Relaxed structures from a DFT study of N on O's site in amorphous In-Ga-Zn oxide (In:Ga:Zn = 2:1:1)

They can include metastable forms and reference structures, such as a clean host or a free molecule. Learned potentials proposed many of the starting structures, and made any amorphous part.

A periodic cell (Ga18In36NO98Zn18, charge +1), relaxed in r2SCAN:
171
Lattice="12.996 0 0 0 12.996 0 0 0 12.996" pbc="T T T"
O 5.603 2.455 0.015
In 0.885 6.708 0.014
O 3.287 0.947 0.101
O 10.392 2.259 0.12
O 2.998 6.203 0.131
O 5.279 8.404 0.152
Zn 4.151 11.604 0.167
O 11.013 12.504 0.262
In 10.525 6.432 0.384
O 8.401 12.557 0.44
In 7.338 8.549 0.482
O 5.588 12.754 0.807
In 12.106 3.531 0.957
Zn 8.802 3.711 1.141
In 4.83 6.638 1.114
O 9.108 7.735 1.073
Ga 9.749 0.692 1.178
O 1.097 10.374 1.204
Zn 5.885 3.868 1.338
Zn 2.542 4.379 1.356
O 8.175 1.912 1.47
O 0.644 5.041 1.548
Ga 2.592 9.011 1.498
O 10.465 4.681 1.7
Zn 7.073 11.937 1.811
O 1.039 0.31 1.893
In 4.344 1.166 1.911
O 1.177 7.82 1.913
O 3.726 10.579 1.874
O 7.135 10.056 1.967
O 11.589 7.343 2.053
O 6.546 7.342 2.222
O 4.227 5.112 2.405
O 2.794 2.814 2.525
O 7.44 4.382 2.457
O 3.813 8.026 2.616
In 12.75 9.435 2.561
O 10.809 10.186 2.577
In 2.102 11.733 2.716
O 12.157 2.444 2.791
In 5.413 9.348 2.812
O 5.5 2.534 2.943
In 9.848 8.327 2.864
O 10.006 0.367 3.001
Ga 7.322 6.034 3.232
In 0.179 6.401 3.204
In 1.116 1.884 3.335
O 6.851 12.974 3.446
In 7.476 2.039 3.451
Ga 10.228 4.864 3.517
O 3.322 0.282 3.63
Ga 10.816 1.788 3.843
Zn 4.147 3.617 3.763
O 9.118 6.313 3.756
Zn 10.091 11.492 3.813
Zn 3.82 6.431 3.921
O 0.939 10.598 3.935
O 9.579 3.213 4.116
O 11.798 5.257 4.362
O 12.673 8.171 4.506
O 1.958 6.441 4.593
O 5.809 10.303 4.646
O 5.442 7.312 4.798
O 9.457 8.935 4.777
Ga 6.806 11.895 4.915
O 0.974 3.203 5.046
N 6.681 6.468 4.994
O 0.941 0.61 5.17
O 4.119 4.739 5.301
O 8.626 11.673 5.302
Ga 2.844 0.481 5.433
O 11.367 11.334 5.404
O 7.403 2.304 5.506
O 10.97 1.401 5.629
Zn 8.636 7.301 5.563
In 0.448 11.579 5.731
In 11.3 9.176 5.758
In 2.044 4.699 5.894
In 1.216 7.86 6.002
O 2.64 11.732 6.026
In 5.659 8.866 6.119
Zn 12.836 2.096 6.198
Ga 11.61 5.564 6.183
O 5.777 12.526 6.341
Zn 10.241 12.752 6.338
In 9.233 3.042 6.39
O 10.491 7.01 6.449
In 6.061 5.08 6.484
O 3.71 1.511 6.714
In 5.866 1.627 6.707
O 0.286 6.064 6.752
O 7.621 8.847 6.791
O 0.462 9.622 6.798
Zn 8.808 10.439 6.85
O 11.087 4.024 6.982
O 8.137 4.778 6.988
In 4.136 11.645 7.419
O 4.298 9.487 7.492
O 5.453 3.545 7.744
O 10.487 9.571 7.687
O 2.253 4.487 7.91
O 5.898 6.849 7.908
O 2.258 7.466 7.871
O 9.402 12.089 7.963
O 12.79 2.019 8.099
O 12.713 12.022 8.056
O 9.761 2.146 8.212
Zn 10.559 7.693 8.251
Ga 7.314 7.95 8.374
O 7.025 1.398 8.451
In 3.546 3.095 8.64
In 1.068 10.463 8.626
Ga 11.351 3.106 8.704
Zn 8.56 5.229 8.78
In 0.999 5.978 8.788
Ga 3.499 8.426 8.804
O 2.423 12.198 8.816
In 0.888 0.626 9.145
O 8.853 7.199 9.069
In 10.998 11.151 9.089
O 5.115 11.661 9.248
In 8.801 0.688 9.367
O 12.074 7.185 9.442
O 12.589 4.495 9.533
Zn 5.783 0.387 9.569
Zn 6.63 3.054 9.558
Zn 5.359 5.973 9.583
O 7.44 9.277 9.592
O 2.553 9.64 9.844
O 9.983 4.602 9.889
O 4.907 2.018 10.001
O 2.103 2.235 10.049
O 7.002 4.916 10.056
O 4.127 4.649 10.199
O 4.383 7.63 10.244
O 12.753 10.092 10.24
Zn 3.407 11.444 10.372
O 11.178 2.497 10.542
Ga 11.359 5.689 10.514
O 10.235 9.67 10.632
O 10.208 12.554 10.551
In 6.592 10.764 10.671
Ga 8.776 8.371 10.768
Ga 11.751 8.522 10.816
O 7.197 12.737 10.823
O 1.45 5.854 10.899
O 8.169 2.204 10.972
In 0.743 3.568 11.057
O 0.263 12.994 11.054
Ga 9.63 3.299 11.302
O 10.384 7.192 11.39
Ga 3.14 5.372 11.507
O 4.781 10.499 11.609
In 11.518 0.877 11.746
O 7.55 7.306 11.685
Ga 4.196 8.735 11.73
In 3.92 2.381 11.755
Ga 7.331 5.499 11.818
O 8.079 9.943 12.043
In 1.064 10.082 12.03
O 2.421 11.673 12.077
In 9.636 11.297 12.208
O 12.037 5.234 12.279
O 12.803 8.361 12.31
O 2.534 3.78 12.383
O 8.897 4.672 12.438
In 7.074 1.036 12.6
O 0.172 2.287 12.633
O 2.594 8.736 12.621
In 1.33 0.414 12.839
O 5.875 5.255 12.896

A periodic cell (Ga18In36NO98Zn18, charge +1), relaxed in HSE06:
171
Lattice="12.996 0 0 0 12.996 0 0 0 12.996" pbc="T T T"
In 0.873 6.695 0.035
O 3.286 1.01 0.083
O 10.396 2.251 0.129
O 2.987 6.244 0.106
O 5.29 8.375 0.134
Zn 4.157 11.576 0.164
O 10.982 12.502 0.236
In 10.525 6.454 0.4
O 8.385 12.573 0.436
In 7.34 8.542 0.486
O 5.556 12.777 0.805
In 12.098 3.545 0.952
In 4.821 6.634 1.119
O 9.107 7.742 1.103
Ga 9.746 0.693 1.178
Zn 8.811 3.708 1.16
O 1.085 10.364 1.203
Zn 5.909 3.852 1.312
Zn 2.529 4.37 1.365
O 8.184 1.91 1.498
Ga 2.59 9.005 1.496
O 0.641 5.053 1.557
O 10.467 4.693 1.704
Zn 7.042 11.952 1.802
O 1.064 0.329 1.868
In 4.302 1.158 1.91
O 1.176 7.822 1.926
O 7.083 10.066 1.926
O 3.711 10.572 1.87
O 11.595 7.343 2.067
O 6.533 7.338 2.227
O 4.178 5.127 2.398
O 2.778 2.798 2.544
O 7.431 4.386 2.462
O 3.817 8.032 2.615
In 12.764 9.431 2.572
O 10.835 10.169 2.607
In 2.089 11.734 2.679
O 12.159 2.454 2.782
In 5.4 9.353 2.802
O 5.487 2.525 2.896
In 9.87 8.322 2.878
O 10.039 0.367 2.99
Ga 7.318 6.037 3.237
In 0.183 6.412 3.219
In 1.099 1.883 3.338
In 7.443 2.022 3.446
Ga 10.235 4.872 3.521
O 6.86 12.963 3.459
O 3.339 0.235 3.602
Zn 4.155 3.623 3.742
Ga 10.817 1.798 3.838
O 9.113 6.309 3.758
Zn 10.125 11.505 3.818
Zn 3.811 6.438 3.933
O 0.957 10.603 3.912
O 9.598 3.227 4.136
O 11.798 5.279 4.367
O 12.683 8.183 4.531
O 1.946 6.443 4.619
O 5.826 10.287 4.63
O 5.453 7.298 4.827
O 9.472 8.921 4.781
Ga 6.819 11.881 4.921
N 6.664 6.461 4.999
O 0.97 0.588 5.145
O 0.981 3.191 5.054
O 4.114 4.737 5.291
O 8.639 11.663 5.299
Ga 2.872 0.456 5.401
O 11.403 11.328 5.411
O 7.398 2.296 5.492
O 10.999 1.388 5.609
Zn 8.641 7.295 5.562
In 0.487 11.554 5.704
In 11.301 9.183 5.758
In 2.051 4.685 5.886
In 1.2 7.844 6.037
O 2.658 11.726 6.03
In 5.665 8.876 6.108
Zn 12.849 2.068 6.196
Ga 11.605 5.562 6.191
Zn 10.279 12.748 6.349
In 9.222 3.056 6.385
O 5.789 12.501 6.351
In 6.064 5.082 6.492
O 10.491 7.005 6.462
O 3.743 1.502 6.649
In 5.874 1.611 6.701
O 0.276 6.056 6.77
O 7.609 8.857 6.8
O 0.497 9.637 6.804
Zn 8.817 10.442 6.85
O 11.066 4.032 6.993
O 8.12 4.756 7.009
In 4.136 11.631 7.425
O 4.308 9.474 7.483
O 5.444 3.538 7.728
O 10.504 9.575 7.68
O 2.253 4.483 7.896
O 5.918 6.835 7.918
O 2.242 7.452 7.888
O 9.413 12.09 7.965
O 12.789 2.01 8.1
O 12.689 12.021 8.105
O 9.759 2.137 8.18
Zn 10.563 7.699 8.258
O 7.025 1.388 8.443
Ga 7.312 7.957 8.376
In 3.555 3.122 8.648
In 1.048 10.481 8.642
Ga 11.348 3.091 8.697
Zn 8.556 5.244 8.795
In 0.989 5.951 8.788
Ga 3.483 8.43 8.796
O 2.403 12.208 8.81
O 8.851 7.213 9.072
In 10.987 11.147 9.098
In 0.883 0.632 9.152
In 8.811 0.697 9.349
O 5.097 11.669 9.251
O 12.067 7.176 9.464
Zn 5.792 0.386 9.571
Zn 6.623 3.048 9.552
O 12.576 4.476 9.553
Zn 5.361 5.981 9.592
O 7.418 9.262 9.614
O 2.548 9.654 9.819
O 9.976 4.617 9.91
O 4.896 2.017 9.986
O 2.106 2.254 10.028
O 6.996 4.912 10.069
O 4.124 4.655 10.204
O 4.361 7.632 10.237
O 12.767 10.092 10.276
Zn 3.39 11.442 10.369
O 11.12 2.47 10.524
Ga 11.358 5.688 10.534
O 10.194 12.556 10.544
O 10.242 9.667 10.62
In 6.583 10.758 10.669
Ga 8.78 8.37 10.775
Ga 11.758 8.521 10.832
O 7.191 12.718 10.824
O 1.439 5.806 10.889
O 8.164 2.183 10.953
In 0.779 3.574 11.047
O 0.264 0.053 11.067
Ga 9.604 3.298 11.289
O 10.385 7.207 11.413
Ga 3.135 5.384 11.508
O 4.784 10.487 11.603
In 11.504 0.886 11.745
In 3.957 2.417 11.748
O 7.574 7.297 11.707
Ga 4.201 8.725 11.729
Ga 7.325 5.494 11.829
O 8.086 9.94 12.041
In 1.068 10.085 12.046
O 2.415 11.692 12.085
In 9.604 11.321 12.185
O 12.022 5.264 12.306
O 12.829 8.343 12.31
O 2.568 3.791 12.392
O 8.871 4.641 12.443
In 7.079 1.028 12.584
O 0.166 2.333 12.617
O 2.608 8.772 12.623
In 1.347 0.461 12.821
O 5.661 2.475 12.942
O 5.865 5.264 12.903

A periodic cell (Ga18In36NO98Zn18, net moment 1 μB), relaxed in r2SCAN:
171
Lattice="12.996 0 0 0 12.996 0 0 0 12.996" pbc="T T T"
In 0.858 6.742 -0.001
O 3.34 1.073 0.088
O 2.988 6.294 0.121
O 5.305 8.436 0.086
Zn 4.17 11.704 0.147
O 10.441 2.232 0.274
O 11.017 12.491 0.273
In 10.506 6.481 0.4
In 7.346 8.59 0.49
O 8.412 12.591 0.456
O 5.579 12.855 0.863
In 12.101 3.536 1.006
Zn 8.845 3.685 1.138
In 4.832 6.699 1.102
Ga 9.778 0.683 1.225
O 9.027 7.662 1.197
O 1.067 10.423 1.228
Zn 6.003 3.866 1.284
Zn 2.526 4.44 1.39
Ga 2.542 9.078 1.431
O 8.168 1.926 1.534
O 0.614 5.046 1.504
O 10.44 4.724 1.735
O 3.695 10.695 1.846
Zn 7.08 12.031 1.842
O 1.116 0.407 1.89
O 1.161 7.837 1.883
O 7.101 10.145 1.918
In 4.264 1.215 1.969
O 11.545 7.349 2.104
O 6.486 7.461 2.288
O 3.807 8.131 2.443
O 7.459 4.484 2.472
O 4.151 5.261 2.469
O 2.792 2.872 2.57
In 12.764 9.409 2.603
O 10.804 10.14 2.578
In 5.338 9.508 2.746
In 2.075 11.786 2.735
O 12.187 2.45 2.847
O 5.512 2.609 2.855
O 10.051 0.353 3.039
In 9.823 8.314 2.95
In 0.133 6.357 3.186
Ga 7.199 6.111 3.292
In 1.149 1.9 3.436
In 7.446 2.069 3.494
Ga 10.12 4.896 3.542
O 6.863 12.986 3.525
O 3.298 0.33 3.707
Zn 4.191 3.729 3.736
Zn 3.57 6.649 3.802
Zn 10.22 11.495 3.799
Ga 10.831 1.8 3.877
O 8.983 6.322 3.925
O 0.908 10.668 3.943
O 9.557 3.207 4.13
O 11.701 5.283 4.36
O 1.812 6.084 4.407
O 12.876 8.15 4.493
O 5.873 10.152 4.672
N 6.274 6.475 4.949
O 9.67 8.802 4.925
Ga 6.819 11.788 4.918
O 0.895 3.152 5.142
O 3.606 7.941 5.25
O 0.99 0.571 5.288
O 8.647 11.549 5.253
O 4.154 4.53 5.429
O 11.418 11.277 5.41
Ga 2.889 0.437 5.55
O 7.343 2.478 5.538
O 10.92 1.378 5.66
Zn 8.906 7.011 5.826
In 11.571 9.074 5.846
In 0.496 11.553 5.806
In 2.082 4.615 5.91
In 1.613 7.853 5.883
In 5.524 8.388 5.855
O 2.744 11.666 6.086
Ga 11.804 5.516 6.189
Zn 12.782 2.043 6.283
O 5.79 12.508 6.29
Zn 10.229 12.652 6.295
In 9.261 3.133 6.374
Zn 8.883 9.998 6.384
In 6.024 5.029 6.486
O 10.745 6.971 6.576
O 7.61 8.473 6.603
In 5.885 1.599 6.724
O 0.463 6.068 6.721
O 3.741 1.545 6.772
O 8.248 5.066 6.825
O 0.584 9.542 6.782
O 11.193 3.987 6.953
In 4.323 11.381 7.359
O 4.756 9.32 7.616
O 10.478 9.571 7.629
O 5.548 3.531 7.826
O 2.298 4.457 7.953
O 5.894 6.719 7.975
O 2.309 7.497 7.961
O 12.761 11.943 8.041
O 9.489 12.237 7.979
O 12.701 1.94 8.188
O 9.646 2.389 8.28
Zn 10.573 7.741 8.327
Ga 7.215 7.981 8.326
O 7.047 1.342 8.439
In 3.567 3.02 8.615
In 1.15 10.392 8.633
Ga 11.355 3.158 8.731
Zn 8.532 5.314 8.734
In 1.052 6.01 8.773
Ga 3.662 8.371 8.791
O 2.416 12.186 8.831
O 8.818 7.26 9.036
In 10.976 11.175 9.021
In 0.891 0.577 9.188
O 5.146 11.654 9.23
In 8.857 0.734 9.339
O 12.6 4.52 9.54
O 12.107 7.229 9.488
O 7.421 9.288 9.55
Zn 5.806 0.367 9.57
Zn 6.651 3.011 9.58
Zn 5.366 5.875 9.625
O 9.992 4.725 9.841
O 2.736 9.651 9.784
O 4.91 1.98 9.985
O 2.102 2.227 10.067
O 7.063 4.892 10.076
O 4.152 4.565 10.304
O 4.375 7.532 10.324
O 12.827 10.101 10.256
Zn 3.429 11.485 10.355
Ga 11.389 5.75 10.528
O 11.104 2.557 10.583
O 10.258 9.712 10.557
O 10.238 12.601 10.562
Ga 8.774 8.396 10.723
In 6.598 10.769 10.651
Ga 11.767 8.579 10.841
O 7.212 12.735 10.85
O 8.17 2.216 10.939
O 1.452 5.867 10.895
O 0.238 0.021 11.112
In 0.799 3.611 11.052
Ga 9.551 3.413 11.164
O 10.367 7.266 11.407
Ga 3.151 5.449 11.515
O 4.797 10.558 11.624
In 3.986 2.518 11.734
O 7.586 7.331 11.7
Ga 4.177 8.787 11.698
In 11.501 0.937 11.79
Ga 7.342 5.535 11.829
O 8.12 9.942 12.014
In 1.018 10.203 12.067
O 2.438 11.757 12.083
In 9.634 11.344 12.175
O 12.017 5.322 12.292
O 2.545 3.846 12.42
O 8.9 4.668 12.435
O 12.771 8.43 12.366
In 7.087 1.042 12.595
O 0.165 2.351 12.616
O 2.563 8.838 12.565
In 1.385 0.532 12.821
O 5.739 2.568 12.862
O 5.897 5.311 12.927

A periodic cell (Ga18In36NO98Zn18, net moment 1 μB), relaxed in HSE06:
171
Lattice="12.996 0 0 0 12.996 0 0 0 12.996" pbc="T T T"
In 0.855 6.736 0.017
O 3.317 1.128 0.099
O 2.987 6.354 0.074
O 5.321 8.412 0.066
Zn 4.155 11.686 0.14
O 10.463 2.211 0.336
O 10.972 12.481 0.252
In 10.522 6.506 0.408
O 8.386 12.606 0.445
In 7.353 8.583 0.487
O 5.536 12.874 0.858
In 12.104 3.538 1.032
Zn 8.876 3.664 1.136
In 4.829 6.691 1.093
Ga 9.763 0.669 1.237
O 9.048 7.692 1.206
O 1.067 10.418 1.246
Zn 6.034 3.84 1.253
Zn 2.512 4.416 1.405
Ga 2.544 9.081 1.422
O 0.613 5.057 1.514
O 8.164 1.92 1.55
O 10.449 4.734 1.734
Zn 7.04 12.035 1.815
O 1.138 0.412 1.9
O 1.17 7.841 1.897
O 7.061 10.147 1.88
O 3.689 10.693 1.851
In 4.227 1.214 1.983
O 11.559 7.339 2.113
O 6.482 7.445 2.277
O 4.095 5.276 2.448
O 3.818 8.139 2.42
O 7.462 4.48 2.461
O 2.78 2.856 2.604
In 12.799 9.412 2.638
O 10.851 10.124 2.602
In 5.333 9.508 2.734
In 2.081 11.787 2.732
O 5.503 2.602 2.828
O 12.204 2.456 2.868
O 10.074 0.349 3.039
In 9.864 8.31 2.954
In 0.135 6.363 3.199
Ga 7.213 6.105 3.276
In 1.147 1.887 3.463
In 7.42 2.045 3.485
Ga 10.131 4.9 3.541
O 6.871 12.968 3.515
O 3.312 0.3 3.719
Zn 4.206 3.752 3.717
Zn 3.512 6.682 3.769
Zn 10.257 11.494 3.8
Ga 10.833 1.804 3.878
O 8.987 6.318 3.919
O 0.941 10.677 3.955
O 9.579 3.217 4.142
O 11.703 5.302 4.366
O 1.794 6.08 4.428
O 12.895 8.159 4.516
O 5.881 10.134 4.654
N 6.282 6.457 4.944
O 9.708 8.786 4.919
Ga 6.843 11.77 4.9
O 0.918 3.126 5.168
O 3.594 7.956 5.239
O 8.664 11.527 5.236
O 1.015 0.546 5.304
O 4.16 4.527 5.426
O 11.45 11.269 5.415
O 7.364 2.428 5.522
Ga 2.91 0.417 5.566
O 10.937 1.37 5.652
Zn 8.929 7.011 5.819
In 5.526 8.363 5.817
In 0.521 11.538 5.813
In 2.096 4.602 5.904
In 1.619 7.844 5.913
In 11.589 9.08 5.86
Ga 11.808 5.516 6.197
O 2.772 11.666 6.151
Zn 12.78 2.031 6.299
O 5.828 12.488 6.278
Zn 10.254 12.643 6.296
In 9.258 3.146 6.367
Zn 8.893 9.974 6.359
In 6.014 5.031 6.495
O 10.755 6.97 6.59
O 7.608 8.46 6.584
In 5.903 1.586 6.719
O 0.466 6.056 6.735
O 3.778 1.536 6.758
O 8.232 5.045 6.821
O 0.602 9.551 6.804
O 11.185 3.993 6.955
In 4.405 11.324 7.315
O 4.798 9.278 7.594
O 10.481 9.576 7.619
O 5.548 3.521 7.816
O 2.296 4.426 7.937
O 5.917 6.699 7.976
O 2.338 7.441 7.951
O 9.484 12.255 7.974
O 12.711 11.943 8.066
O 12.683 1.942 8.206
O 9.633 2.409 8.27
Zn 10.579 7.75 8.336
Ga 7.207 7.995 8.309
O 7.034 1.326 8.438
In 3.57 3.013 8.614
Ga 11.344 3.168 8.737
Zn 8.519 5.338 8.729
In 1.123 10.442 8.655
In 1.065 5.975 8.768
Ga 3.66 8.369 8.768
O 2.334 12.228 8.897
O 8.81 7.28 9.029
In 10.941 11.179 9.016
In 0.85 0.606 9.235
O 5.117 11.65 9.209
In 8.857 0.752 9.316
O 12.105 7.236 9.505
Zn 5.793 0.359 9.567
Zn 6.626 3.006 9.58
O 12.589 4.515 9.558
Zn 5.368 5.884 9.633
O 7.401 9.285 9.552
O 2.737 9.664 9.709
O 9.992 4.753 9.832
O 4.884 1.972 9.981
O 2.093 2.259 10.078
O 7.065 4.89 10.084
O 4.149 4.573 10.3
O 4.377 7.552 10.305
O 12.848 10.108 10.304
Zn 3.403 11.48 10.344
Ga 11.394 5.763 10.54
O 10.264 9.714 10.539
O 11.054 2.558 10.59
In 6.576 10.759 10.64
O 10.21 12.615 10.554
Ga 8.773 8.4 10.719
O 8.154 2.201 10.911
O 1.451 5.829 10.879
Ga 11.778 8.587 10.855
O 7.173 12.716 10.858
Ga 9.502 3.435 11.108
In 0.811 3.629 11.064
O 0.208 0.079 11.157
O 10.368 7.284 11.421
Ga 3.15 5.45 11.512
O 4.785 10.551 11.607
In 3.986 2.53 11.732
O 7.609 7.325 11.713
Ga 4.183 8.776 11.697
In 11.462 0.959 11.809
Ga 7.341 5.534 11.835
O 8.118 9.941 12
In 1.01 10.215 12.098
In 9.596 11.366 12.148
O 2.418 11.781 12.097
O 12.019 5.361 12.305
O 2.573 3.865 12.441
O 8.881 4.636 12.423
O 12.789 8.415 12.374
In 7.068 1.029 12.578
O 0.161 2.397 12.624
O 2.576 8.888 12.559
In 1.378 0.566 12.832
O 5.764 2.573 12.807
O 5.897 5.311 12.929

A periodic cell (Ga18In36NO98Zn18, charge -1), relaxed in r2SCAN:
171
Lattice="12.996 0 0 0 12.996 0 0 0 12.996" pbc="T T T"
O 3.336 1.077 0.047
O 5.674 2.55 0.017
In 0.842 6.72 0.014
O 10.408 2.264 0.117
O 2.98 6.274 0.13
O 5.302 8.417 0.096
Zn 4.175 11.652 0.139
O 11.012 12.523 0.267
In 10.471 6.439 0.4
O 8.405 12.627 0.432
In 7.334 8.584 0.512
O 5.584 12.829 0.794
In 12.096 3.539 0.96
In 4.828 6.692 1.126
O 9.105 7.791 1.11
Ga 9.762 0.733 1.188
O 1.079 10.41 1.192
Zn 8.724 3.808 1.25
Zn 5.897 3.931 1.408
Zn 2.535 4.435 1.371
Ga 2.557 9.044 1.446
O 8.195 1.973 1.524
O 0.62 5.037 1.506
O 10.449 4.685 1.735
O 3.709 10.649 1.837
Zn 7.069 11.995 1.785
O 1.106 0.378 1.852
In 4.311 1.225 1.905
O 1.156 7.837 1.883
O 7.079 10.126 1.936
O 11.568 7.331 2.056
O 6.492 7.446 2.309
O 4.199 5.185 2.436
O 2.807 2.858 2.538
O 3.803 8.08 2.485
O 7.387 4.52 2.564
In 12.771 9.425 2.582
O 10.827 10.18 2.566
In 2.096 11.774 2.694
O 12.183 2.427 2.786
In 5.338 9.463 2.795
In 9.861 8.329 2.92
O 10.021 0.38 3.006
O 5.51 2.553 2.952
In 0.125 6.366 3.188
In 1.153 1.885 3.372
Ga 7.225 6.168 3.415
In 7.464 1.975 3.487
O 6.833 12.925 3.469
O 3.317 0.314 3.641
Ga 10.164 4.9 3.551
Ga 10.829 1.81 3.848
Zn 4.169 3.684 3.775
O 9.102 6.38 3.752
Zn 10.151 11.473 3.83
Zn 3.655 6.558 3.904
O 0.949 10.645 3.913
O 9.579 3.219 4.141
O 11.748 5.243 4.376
O 1.804 6.133 4.409
O 12.816 8.173 4.482
O 5.839 10.177 4.689
O 9.577 8.947 4.862
Ga 6.823 11.785 4.911
O 0.956 3.137 5.09
O 1.001 0.553 5.216
N 6.719 6.664 5.174
O 4.148 4.731 5.344
O 3.635 7.93 5.29
O 8.661 11.652 5.266
O 11.42 11.299 5.415
Ga 2.908 0.43 5.481
O 7.441 2.25 5.522
O 10.988 1.378 5.627
Zn 8.644 7.326 5.641
In 11.47 9.092 5.808
In 0.506 11.537 5.76
In 2.049 4.655 5.893
In 1.605 7.885 5.858
In 5.573 8.399 5.894
O 2.748 11.675 6.051
Zn 12.851 2.018 6.228
Ga 11.693 5.562 6.199
O 5.797 12.511 6.296
Zn 10.271 12.709 6.327
In 9.262 3.035 6.411
In 6.08 5.127 6.48
O 10.541 6.984 6.472
O 3.733 1.569 6.689
In 5.877 1.615 6.702
O 0.372 6.109 6.713
O 0.575 9.564 6.747
Zn 8.875 10.329 6.728
O 7.58 8.87 6.784
O 11.129 4.026 7.009
O 8.12 4.677 7.077
In 4.32 11.386 7.342
O 4.68 9.332 7.636
O 10.553 9.55 7.681
O 5.478 3.55 7.753
O 2.266 4.489 7.925
O 5.915 6.773 8.014
O 2.243 7.526 7.968
O 12.763 11.963 8.044
O 9.434 12.07 7.951
O 12.804 1.971 8.129
O 9.804 2.126 8.218
Zn 10.526 7.68 8.264
O 7.054 1.381 8.436
Ga 7.24 8.026 8.354
In 3.558 3.071 8.608
In 1.144 10.38 8.599
Ga 11.386 3.092 8.711
Zn 8.543 5.265 8.82
In 0.993 6.022 8.754
Ga 3.611 8.373 8.804
O 2.442 12.158 8.792
In 0.929 0.572 9.145
O 8.807 7.23 9.059
In 11.028 11.139 9.064
O 5.157 11.671 9.227
In 8.829 0.671 9.353
Zn 6.66 3.056 9.499
O 12.591 4.503 9.53
O 12.056 7.185 9.456
Zn 5.786 0.396 9.556
Zn 5.372 5.901 9.64
O 7.414 9.256 9.66
O 2.678 9.641 9.826
O 9.961 4.633 9.947
O 4.936 2.025 9.994
O 2.117 2.226 10.036
O 7.016 4.882 10.123
O 12.801 10.075 10.217
O 4.126 4.586 10.284
O 4.317 7.507 10.333
Zn 3.439 11.466 10.335
O 11.177 2.512 10.549
Ga 11.362 5.698 10.526
O 10.24 12.554 10.545
O 10.248 9.686 10.621
In 6.609 10.791 10.675
Ga 8.776 8.365 10.769
Ga 11.754 8.534 10.819
O 7.215 12.76 10.821
O 1.421 5.88 10.886
O 8.2 2.204 10.973
In 0.789 3.589 11.031
O 0.274 12.982 11.065
Ga 9.638 3.311 11.34
O 10.375 7.218 11.405
Ga 3.123 5.477 11.493
O 4.797 10.528 11.604
In 11.537 0.89 11.745
In 4.005 2.556 11.741
O 7.587 7.306 11.738
Ga 4.187 8.763 11.705
Ga 7.331 5.507 11.862
In 1.054 10.154 12.022
O 8.098 9.972 12.065
O 2.453 11.731 12.066
In 9.642 11.324 12.209
O 12.004 5.265 12.294
O 12.8 8.402 12.315
O 2.525 3.853 12.389
O 8.886 4.673 12.501
In 7.086 1.093 12.579
O 0.175 2.318 12.605
O 2.583 8.809 12.581
In 1.399 0.505 12.79
O 5.876 5.293 12.943
